Relaxed crystal structures

Ba2CuS2Br2 (I4/mmm), relaxed in r2SCAN+rVV10:
{"group": "I4/mmm", "cell": {"a": 4.642, "c": 17.541}, "sites": [["Ba", "4e", 0, 0, 0.3774], ["Cu", "2a", 0, 0, 0], ["S", "4c", 0, 0.5, 0], ["Br", "4e", 0, 0, 0.1851]]}

BaCuS2 (P4/nmm), relaxed in r2SCAN+rVV10:
{"group": "P4/nmm", "origin": 2, "cell": {"a": 4.453, "c": 8.995}, "sites": [["Ba", "2c", 0.25, 0.25, 0.1967], ["Cu", "2c", 0.25, 0.25, 0.5938], ["S", "2c", 0.25, 0.25, 0.8503], ["S", "2b", 0.75, 0.25, 0.5]]}

CuS2 (R-3m), relaxed in r2SCAN+rVV10:
{"group": "R-3m", "cell": {"a": 3.634, "c": 13.324}, "sites": [["Cu", "3a", 0, 0, 0], ["S", "6c", 0, 0, 0.424]]}

CuS (R-3m), relaxed in r2SCAN+rVV10:
{"group": "R-3m", "cell": {"a": 3.767, "c": 16.624}, "sites": [["Cu", "6c", 0, 0, 0.2251], ["S", "6c", 0, 0, 0.0795]]}

CuS (R-3m), relaxed in r2SCAN+rVV10:
{"group": "R-3m", "cell": {"a": 3.808, "c": 16.329}, "sites": [["Cu", "6c", 0, 0, 0.4225], ["S", "6c", 0, 0, 0.0699]]}

CuS (P-6m2), relaxed in r2SCAN+rVV10:
{"group": "P-6m2", "cell": {"a": 3.753, "c": 8.149}, "sites": [["Cu", "1e", "2/3", "1/3", 0], ["Cu", "2h", "1/3", "2/3", 0.2845], ["S", "1c", "1/3", "2/3", 0], ["S", "2g", 0, 0, 0.3705]]}

CuS (P42/mmc), relaxed in r2SCAN+rVV10:
{"group": "P4_2/mmc", "cell": {"a": 3.42, "c": 6.02}, "sites": [["Cu", "2c", 0, 0.5, 0], ["S", "2e", 0, 0, 0.25]]}

BaCuS4 (P4/m), relaxed in r2SCAN+rVV10:
{"group": "P4/m", "cell": {"a": 5.792, "c": 4.558}, "sites": [["Ba", "1d", 0.5, 0.5, 0.5], ["Cu", "1a", 0, 0, 0], ["S", "4j", 0.3709, 0.1256, 0]]}
